Relaxed point defects in GaAl5O9 (Cc)

Each is one defect in a periodic cell, named by the atoms that it adds and removes. Nearby atoms may have rearranged, and its site needn't be the most stable one. Unless it was free, the lattice is the bulk crystal's, which may come from another functional.

One interstitial Cl atom (Al40ClGa8O72, charge -1), loosely relaxed in r2SCAN:
121
Lattice="2.7731 0 8.7127 -6.9264 -7.1961 4.3546 6.9264 -7.1961 -4.3546" pbc="T T T"
O 5.479 -7.795 -3.324
Cl 4.82 -5.605 -2.232
Al 4.136 -8.434 -1.848
O 2.732 -4.524 -1.151
O 2.728 -9.371 -1.082
O 6.872 -6.941 -1.021
O 4.026 -7.117 -0.645
Al 1.387 -3.61 -0.252
Al 1.394 -8.41 -0.215
Al 5.502 -6.032 -0.049
Al 2.78 -6.064 0.239
Al 2.77 -10.771 0.262
Ga 6.919 -8.393 0.346
O 0.177 -12.385 1.031
O 4.207 -5.199 1.007
O -1.545 -10.191 1.123
O 4.28 -10.032 1.098
O 1.374 -9.857 1.096
O 0.142 -7.628 1.092
O -1.468 -5.274 1.058
O 1.382 -5.086 1.059
O 0.128 -2.891 1.086
O 2.644 -2.907 1.055
O 2.59 -7.674 1.196
O 5.557 -7.439 1.248
Al 4.133 -3.582 1.849
Al 0.017 -5.981 1.939
Al 0.027 -10.756 2.002
Al 4.149 -8.367 1.966
Al -0.018 -1.242 1.97
Al 1.369 -3.608 2.409
Ga 1.363 -13.171 2.499
Al 1.411 -8.355 2.458
Ga -2.772 -5.996 2.496
Al -2.737 -10.697 2.573
Ga 5.663 -5.941 2.771
O 7.254 -6.952 3.15
O 5.306 -4.079 3.101
O 2.842 -4.304 3.244
O -1.263 -2.005 3.239
O 1.303 -1.936 3.218
O 1.297 -11.443 3.303
O 0.054 -9.213 3.275
O 2.886 -9.153 3.266
O 5.466 -9.147 3.276
O -2.855 -9.046 3.252
O -4.234 -6.919 3.271
O 4.101 -6.899 3.312
O -1.214 -6.738 3.286
O 1.267 -6.69 3.283
O -0.016 -4.526 3.252
O -2.88 -4.275 3.29
O -1.166 -11.225 3.486
Al 2.799 -10.786 4.125
Al 6.977 -8.475 4.134
Al -1.34 -8.371 4.142
Al -5.544 -5.956 4.145
Al 2.721 -5.94 4.126
Al -1.376 -3.601 4.129
Al 8.332 -6.074 4.479
Al 4.125 -3.53 4.532
Al -0.001 -5.983 4.611
O 6.414 -5.314 4.587
Al 0.031 -10.731 4.695
Ga -4.166 -8.356 4.674
Ga 4.155 -8.402 4.68
O 2.785 -12.264 5.423
O -4.212 -5.245 5.412
O 1.451 -5.217 5.422
O 3.961 -5.202 5.377
O -1.387 -5.053 5.441
O 2.759 -2.655 5.427
O 1.604 -0.444 5.413
O -0.069 -12.433 5.48
O 4.042 -10.128 5.473
O 1.525 -10.035 5.479
O -1.393 -9.75 5.459
O 5.723 -7.672 5.5
O -2.607 -7.58 5.455
O -0.103 -7.625 5.472
O -5.617 -7.448 5.464
O 2.693 -7.449 5.456
O -0.108 -2.927 5.469
Al 5.451 -5.923 6.078
Al 1.429 -13.198 6.247
Al 5.545 -10.812 6.311
Al 1.358 -8.39 6.334
Al -2.757 -5.953 6.304
Al 1.403 -3.601 6.3
Al 2.787 -10.801 6.795
Al -1.405 -8.365 6.793
Al -1.376 -3.593 6.791
Al 2.782 -1.201 6.774
Ga 2.749 -6.007 6.856
O 2.724 -13.92 7.605
O 1.41 -11.737 7.593
O 4.286 -11.536 7.614
O -2.823 -9.24 7.605
O 0.09 -9.152 7.599
O 2.682 -9.132 7.617
O 1.304 -6.94 7.635
O 4.336 -6.764 7.599
O -3.987 -6.725 7.631
O -1.495 -6.707 7.633
O -2.763 -4.516 7.616
O 0.118 -4.341 7.632
O 2.655 -4.29 7.635
O 1.412 -2.177 7.604
O 4.255 -1.971 7.581
Al -0.063 -10.81 8.401
Al -4.165 -8.38 8.459
Al -0.022 -5.982 8.498
Ga 1.366 -8.433 9.043
Al -2.757 -6.004 8.96
Al 1.396 -3.609 8.964
O -1.261 -10.082 9.802
O -2.866 -7.662 9.798
O -0.078 -7.463 9.806
O -1.286 -5.234 9.774
O -0.005 -2.708 9.808
Al -1.422 -8.407 10.661

One interstitial Cl atom (Al40ClGa8O72, charge +1), loosely relaxed in r2SCAN:
121
Lattice="2.7731 0 8.7127 -6.9264 -7.1961 4.3546 6.9264 -7.1961 -4.3546" pbc="T T T"
O 5.402 -7.697 -3.263
Al 4.136 -8.416 -1.924
O 2.752 -9.336 -1.091
O 5.611 -9.174 -1.112
O 6.826 -6.957 -1.07
O 4.018 -6.753 -1.087
O 2.685 -4.655 -1.141
Al 1.33 -13.141 -0.232
Al 1.373 -8.446 -0.226
Al 5.5 -6.006 -0.216
Al 1.332 -3.62 -0.23
Al 2.764 -10.789 0.248
Al 2.749 -6.033 0.249
Ga 6.91 -8.396 0.331
O 0.071 -12.428 1.032
O -1.515 -10.225 1.047
O 4.231 -5.193 1.036
O 4.259 -10.064 1.091
O 1.364 -9.874 1.084
O 0.132 -7.656 1.138
O 2.639 -7.682 1.098
O 5.438 -7.456 1.089
O -1.472 -5.258 1.062
O 1.374 -5.079 1.08
O 0.1 -2.868 1.096
O 2.597 -2.925 1.21
Al 0.01 -10.817 1.932
Al 0.012 -5.968 1.947
Al 4.118 -8.424 1.955
Al 4.18 -3.613 2.027
Al -0.082 -1.24 1.99
Al -2.762 -11.157 2.19
Al 1.396 -8.383 2.434
Ga 1.344 -13.191 2.517
Ga -2.781 -5.983 2.487
Ga 5.535 -6.022 2.493
Al 1.376 -3.611 2.47
O -2.385 -8.619 2.809
O -1.245 -11.622 3.189
O 2.858 -9.176 3.233
O 5.445 -9.138 3.228
O 7.096 -6.804 3.249
O 1.292 -1.928 3.245
O 1.265 -11.469 3.283
O 0.035 -9.329 3.304
O -4.242 -6.962 3.292
O 4.073 -6.943 3.263
O 1.281 -6.71 3.275
O -1.165 -6.628 3.312
O 0.005 -4.489 3.279
O -2.9 -4.272 3.285
O 2.893 -4.336 3.3
O 5.42 -4.292 3.298
Cl -2.991 -9.792 3.772
Al 2.776 -10.801 4.117
Al 6.92 -8.438 4.12
Al 2.752 -5.99 4.143
Al -1.399 -3.589 4.127
Al -1.157 -8.231 4.17
Al 0.028 -10.787 4.629
Al 8.323 -6.071 4.571
Al 0.036 -5.907 4.623
Ga 4.121 -8.423 4.653
Al 4.152 -3.608 4.65
Ga -4.294 -8.281 4.833
O 6.866 -5.223 5.341
O -0.097 -12.47 5.404
O 2.757 -12.281 5.417
O 6.905 -9.88 5.441
O -2.59 -7.638 5.435
O 2.688 -7.462 5.445
O -4.257 -5.281 5.404
O 4.06 -5.294 5.416
O 1.495 -5.201 5.428
O -1.392 -5.051 5.448
O 1.518 -10.059 5.46
O 4.031 -10.137 5.454
O 5.681 -7.691 5.451
O -0.072 -7.596 5.481
O -5.725 -7.42 5.479
O -0.123 -2.918 5.465
O 2.768 -2.663 5.455
O 1.551 -0.442 5.451
O -1.276 -9.854 5.561
Al 1.393 -13.188 6.275
Al 5.534 -10.8 6.298
Al 1.381 -8.408 6.339
Al 5.471 -6.104 6.295
Al -2.761 -5.965 6.296
Al 1.382 -3.585 6.313
Al 2.768 -10.811 6.769
Al -1.379 -8.386 6.819
Al -1.394 -3.605 6.783
Al 2.756 -1.197 6.794
Ga 2.743 -6.002 6.858
O 2.659 -13.929 7.619
O 1.369 -11.756 7.573
O 4.262 -11.53 7.617
O -2.765 -9.322 7.647
O 0.101 -9.148 7.614
O 2.674 -9.149 7.603
O 1.309 -6.937 7.632
O -4.001 -6.778 7.606
O 4.282 -6.821 7.64
O -1.515 -6.714 7.611
O -2.792 -4.533 7.605
O 0.107 -4.328 7.625
O 2.632 -4.275 7.639
O 1.376 -2.13 7.618
O 4.245 -1.959 7.605
Al 0.026 -10.802 8.369
Al -4.158 -8.414 8.484
Al -0.032 -5.964 8.473
Al -2.774 -5.993 8.946
Ga 1.351 -8.415 9.049
Al 1.369 -3.592 8.972
O -0.124 -7.395 9.722
O -1.242 -10.087 9.84
O -2.906 -7.655 9.788
O -1.309 -5.221 9.77
Al -1.451 -8.355 10.596

One interstitial Cl atom (Al40ClGa8O72, charge +3), loosely relaxed in r2SCAN:
121
Lattice="2.7731 0 8.7127 -6.9264 -7.1961 4.3546 6.9264 -7.1961 -4.3546" pbc="T T T"
O 5.484 -7.659 -3.234
Al 4.03 -8.309 -1.94
O 2.746 -9.299 -1.104
O 4.037 -6.696 -1.061
O 2.76 -4.52 -1.119
O 5.27 -9.317 -1.017
Cl 7.018 -6.764 -0.908
Al 1.387 -3.591 -0.3
Al 1.369 -8.403 -0.226
Al 5.298 -5.792 -0.079
Al 2.785 -10.732 0.225
Al 2.687 -6.008 0.261
O 0.157 -12.372 1.037
O 0.082 -2.893 1.002
O 2.661 -2.93 1.025
O -1.504 -10.118 1.094
O 1.386 -9.851 1.078
O 2.638 -7.661 1.093
O 0.162 -7.633 1.1
O 5.395 -7.408 1.133
O -1.468 -5.272 1.05
O 4.137 -5.19 1.117
O 1.343 -5.065 1.062
O 4.268 -10.088 1.151
Ga 6.894 -8.397 1.569
Al 0.162 -1.243 1.572
Al -0.002 -10.749 1.937
Al -0.009 -5.993 1.941
Al 4.058 -8.414 1.962
Al 4.147 -3.541 1.952
Ga 1.646 -12.973 2.278
Al -2.776 -10.767 2.407
Al 1.378 -8.372 2.435
Al 1.407 -3.692 2.382
Ga -2.76 -5.989 2.46
Ga 5.481 -5.951 2.579
O 1.531 -1.941 2.918
O 5.574 -9.088 3.145
O -2.841 -9.101 3.207
O 2.88 -9.144 3.246
O -4.216 -6.926 3.198
O 7.075 -6.82 3.221
O -0.015 -4.498 3.247
O -1.296 -11.486 3.289
O 1.292 -11.413 3.268
O 0.005 -9.311 3.257
O 4.062 -6.94 3.302
O -1.209 -6.747 3.275
O 1.275 -6.707 3.261
O -2.88 -4.262 3.268
O 2.889 -4.323 3.263
O 5.417 -4.24 3.292
O -0.397 -1.565 3.332
Al -5.531 -5.952 4.009
Al 2.801 -10.767 4.132
Al -1.356 -8.4 4.111
Al 2.735 -5.957 4.141
Al 6.963 -8.4 4.23
Al -1.393 -3.732 4.222
Al 0.012 -10.735 4.621
Ga -4.086 -8.392 4.592
Al 0.035 -6.047 4.599
Al 4.152 -3.567 4.601
Ga 4.112 -8.348 4.696
O -5.524 -7.365 5.326
O -4.113 -5.23 5.32
O 2.78 -12.243 5.425
O 4.074 -10.086 5.424
O 1.527 -10.047 5.448
O -1.398 -9.848 5.43
O 6.921 -9.84 5.414
O -0.098 -7.681 5.44
O -2.576 -7.631 5.435
O 5.718 -7.595 5.447
O 1.48 -5.235 5.394
O 4.07 -5.243 5.406
O 6.944 -5.082 5.416
O 2.74 -2.639 5.395
O -0.134 -12.382 5.482
O 2.68 -7.436 5.457
O -1.341 -5.105 5.454
O -0.109 -2.978 5.465
O 1.573 -0.401 5.478
Al 1.421 -13.096 6.299
Al 5.555 -10.797 6.276
Al 1.361 -8.405 6.321
Al -2.668 -6.019 6.294
Al 5.542 -5.918 6.291
Al 1.43 -3.647 6.26
Al 2.822 -1.152 6.741
Al 2.782 -10.768 6.779
Al -1.359 -8.392 6.777
Ga 2.761 -6.008 6.847
Al -1.382 -3.649 6.824
O 1.335 -2.044 7.524
O 2.66 -13.892 7.623
O 1.388 -11.726 7.62
O 4.291 -11.498 7.59
O -2.763 -9.305 7.602
O 0.103 -9.169 7.584
O 2.694 -9.12 7.587
O 1.313 -6.935 7.618
O 4.325 -6.753 7.628
O -3.955 -6.737 7.595
O -1.476 -6.726 7.614
O -2.768 -4.532 7.616
O 0.133 -4.337 7.633
O 2.642 -4.255 7.596
O 4.241 -1.952 7.567
Al -4.142 -8.39 8.44
Al 0.009 -10.776 8.471
Al -0.018 -6.002 8.484
Al -2.754 -5.987 8.947
Al 1.351 -3.646 8.934
Al 1.446 -13.15 8.97
Ga 1.381 -8.391 9.017
O -1.282 -5.213 9.749
O -1.265 -10.052 9.798
O -2.886 -7.652 9.774
O -0.069 -7.451 9.775
Al -1.396 -8.392 10.618

One interstitial Cl atom (Al40ClGa8O72, atomic moments summing to 0.9 μB), loosely relaxed in r2SCAN:
121
Lattice="2.7731 0 8.7127 -6.9264 -7.1961 4.3546 6.9264 -7.1961 -4.3546" pbc="T T T"
O 5.407 -7.693 -3.258
Al 4.136 -8.414 -1.921
O 2.745 -9.333 -1.09
O 5.605 -9.176 -1.112
O 6.834 -6.967 -1.072
O 4.019 -6.764 -1.077
O 2.679 -4.659 -1.148
Al 1.341 -13.152 -0.225
Al 1.352 -8.447 -0.224
Al 5.504 -6.017 -0.215
Al 1.367 -3.623 -0.206
Al 2.759 -10.788 0.247
Al 2.749 -6.038 0.248
Ga 6.918 -8.399 0.334
O 0.087 -12.443 1.031
O -1.497 -10.253 1.033
O 4.254 -10.06 1.09
O 1.359 -9.875 1.09
O 2.628 -7.686 1.103
O 0.118 -7.648 1.141
O 5.442 -7.47 1.093
O -1.473 -5.247 1.051
O 4.227 -5.225 1.056
O 1.374 -5.086 1.08
O 0.086 -2.862 1.102
O 2.535 -2.906 1.279
Al 0.008 -10.833 1.942
Al 0.01 -5.951 1.949
Al 4.109 -8.421 1.959
Al 4.161 -3.619 2.019
Al -0.069 -1.236 1.989
Al -2.761 -11.099 2.211
Al 1.383 -8.388 2.441
Ga -2.801 -5.977 2.45
Ga 1.351 -13.201 2.512
O -2.396 -8.448 2.547
Ga 5.532 -6.024 2.495
Al 1.371 -3.595 2.497
O -1.212 -11.672 3.178
O 2.852 -9.178 3.236
O 5.443 -9.137 3.232
O 1.271 -11.475 3.289
O 0.008 -9.337 3.297
O -4.252 -6.933 3.28
O 4.067 -6.95 3.268
O 7.094 -6.803 3.26
O 1.276 -6.713 3.276
O -1.17 -6.574 3.309
O 0.007 -4.479 3.282
O -2.906 -4.265 3.277
O 2.885 -4.343 3.315
O 5.405 -4.324 3.335
O 1.276 -1.924 3.285
Cl -2.815 -9.891 3.904
Al -1.263 -8.225 4.045
Al 2.775 -10.804 4.122
Al 6.923 -8.434 4.122
Al 2.744 -5.994 4.15
Al -1.401 -3.593 4.122
Al 8.321 -6.063 4.583
Al 0.023 -5.933 4.63
Al 4.156 -3.614 4.648
Al 0.023 -10.79 4.653
Ga 4.119 -8.416 4.661
Ga -4.269 -8.337 4.772
O -0.09 -12.493 5.41
O 2.763 -12.284 5.423
O 6.905 -9.87 5.437
O -2.597 -7.64 5.414
O -0.103 -7.639 5.44
O 2.681 -7.464 5.443
O -4.252 -5.273 5.409
O 4.051 -5.3 5.424
O 1.481 -5.203 5.43
O 6.876 -5.211 5.369
O -1.394 -5.043 5.446
O 1.524 -10.061 5.462
O 4.029 -10.129 5.455
O 5.682 -7.683 5.455
O -5.69 -7.44 5.475
O -0.126 -2.915 5.471
O 2.776 -2.668 5.466
O 1.559 -0.446 5.464
O -1.221 -9.948 5.7
Al 1.4 -13.194 6.283
Al 5.529 -10.79 6.298
Al 5.484 -6.085 6.302
Al -2.762 -5.977 6.285
Al 1.385 -3.582 6.313
Al 1.37 -8.407 6.351
Al 2.764 -10.804 6.777
Al -1.372 -8.406 6.785
Al -1.402 -3.6 6.775
Al 2.787 -1.199 6.798
Ga 2.753 -5.996 6.861
O 2.662 -13.934 7.627
O 1.366 -11.763 7.574
O 4.258 -11.526 7.623
O 0.114 -9.132 7.645
O 2.673 -9.148 7.601
O 1.309 -6.921 7.609
O -4.001 -6.777 7.616
O 4.283 -6.824 7.644
O -1.526 -6.701 7.566
O -2.796 -4.526 7.6
O 0.11 -4.307 7.613
O 2.644 -4.266 7.645
O 1.387 -2.122 7.621
O 4.297 -1.973 7.608
O -2.768 -9.321 7.654
Al 0.017 -10.803 8.374
Al -0.038 -5.938 8.42
Al -4.15 -8.415 8.489
Al -2.77 -5.998 8.942
Al 1.379 -3.582 8.972
Ga 1.302 -8.408 9.121
O -0.205 -7.314 9.603
O -1.322 -5.18 9.746
O -1.241 -10.096 9.828
O -2.896 -7.663 9.798
Al -1.4 -8.364 10.595

One interstitial Cl atom (Al40ClGa8O72, charge +2, atomic moments summing to 0.9 μB), loosely relaxed in r2SCAN:
121
Lattice="2.7731 0 8.7127 -6.9264 -7.1961 4.3546 6.9264 -7.1961 -4.3546" pbc="T T T"
O 5.442 -7.667 -3.243
Al 4.169 -8.512 -1.996
Cl 5.207 -5.608 -1.494
O 2.769 -9.335 -1.131
O 3.927 -6.9 -1.118
O 2.8 -4.54 -1.142
O 6.976 -7.024 -0.943
Al 1.406 -8.41 -0.268
Al 1.396 -3.596 -0.248
Al 2.787 -10.792 0.22
Al 2.764 -6.013 0.283
Al 5.781 -6.208 0.364
O 0.074 -12.386 1.047
O -1.533 -10.08 1.013
O 1.409 -9.833 1.033
O -1.459 -5.266 1.043
O 4.279 -10.089 1.074
O 2.69 -7.673 1.084
O 0.186 -7.619 1.076
O 4.314 -5.313 1.091
O 1.4 -5.075 1.064
O 0.134 -2.88 1.076
O 2.678 -2.946 1.06
O 5.554 -7.634 1.242
Al 0.053 -10.689 1.823
Al 0.009 -5.977 1.932
Al 4.18 -3.605 1.908
Al 4.119 -8.493 1.985
Al -0.001 -1.261 1.956
Al -2.92 -10.611 2.303
Al 1.407 -8.347 2.414
Al 1.402 -3.635 2.41
Ga 1.407 -13.188 2.481
Ga -2.769 -5.997 2.474
Ga 5.498 -6.01 2.848
O -1.272 -11.193 3.109
O 0.018 -9.277 3.227
O 2.851 -9.185 3.223
O -2.874 -9.06 3.199
O 0 -4.539 3.242
O 2.905 -4.344 3.24
O -1.271 -2 3.227
O 1.334 -1.971 3.223
O 1.232 -11.452 3.256
O 5.442 -9.186 3.259
O 4.032 -6.976 3.298
O -4.247 -6.915 3.253
O -1.214 -6.754 3.256
O 7.117 -6.784 3.281
O 1.276 -6.713 3.255
O -2.89 -4.278 3.258
O 5.427 -4.228 3.259
Al 2.788 -10.814 4.096
Al 6.927 -8.46 4.094
Al -1.375 -8.385 4.097
Al -5.558 -5.968 4.121
Al 2.707 -5.972 4.143
Al -1.383 -3.636 4.107
Al 8.331 -6.016 4.54
Al 0.08 -10.696 4.613
Al -0.004 -6.01 4.595
Al 4.129 -3.556 4.573
Ga -4.172 -8.386 4.659
Ga 4.119 -8.433 4.688
Ga 0.086 -1.351 4.679
O 6.814 -5.063 5.289
O 2.783 -12.267 5.406
O 4.043 -10.144 5.448
O 1.541 -10.037 5.436
O -1.386 -9.873 5.382
O 6.928 -9.883 5.422
O -0.117 -7.67 5.423
O -2.606 -7.634 5.434
O 5.696 -7.642 5.405
O 2.686 -7.451 5.448
O -4.25 -5.263 5.402
O 1.473 -5.236 5.407
O 4.046 -5.244 5.366
O -1.392 -5.091 5.417
O 2.756 -2.664 5.424
O 0.015 -12.374 5.455
O -5.633 -7.447 5.453
O -0.104 -2.999 5.462
O 1.567 -0.449 5.471
Al 5.439 -5.996 6.23
Al 1.467 -13.175 6.287
Al 5.536 -10.828 6.28
Al 1.352 -8.4 6.3
Al -2.756 -5.987 6.276
Al 1.407 -3.624 6.301
Al 2.789 -10.786 6.768
Al -1.39 -8.369 6.76
Al -1.375 -3.644 6.779
Al 2.772 -1.206 6.779
Ga 2.727 -6.007 6.85
O 0.083 -9.154 7.534
O 2.667 -13.92 7.624
O 1.401 -11.729 7.592
O 4.273 -11.529 7.615
O -2.773 -9.318 7.581
O 2.694 -9.115 7.574
O 1.287 -6.935 7.612
O -3.98 -6.764 7.615
O -1.499 -6.72 7.608
O 4.317 -6.744 7.613
O -2.783 -4.544 7.59
O 0.133 -4.345 7.62
O 2.673 -4.277 7.619
O 1.386 -2.135 7.61
O 4.252 -1.967 7.582
Al 0.035 -10.752 8.395
Al -4.12 -8.402 8.457
Al -0.039 -5.973 8.481
Al -2.76 -6.003 8.933
Al 1.403 -3.61 8.95
Ga 1.382 -8.343 8.994
O -1.294 -5.228 9.748
O -1.31 -9.992 9.762
O -2.896 -7.654 9.785
O -0.085 -7.435 9.78
Al -1.444 -8.33 10.649
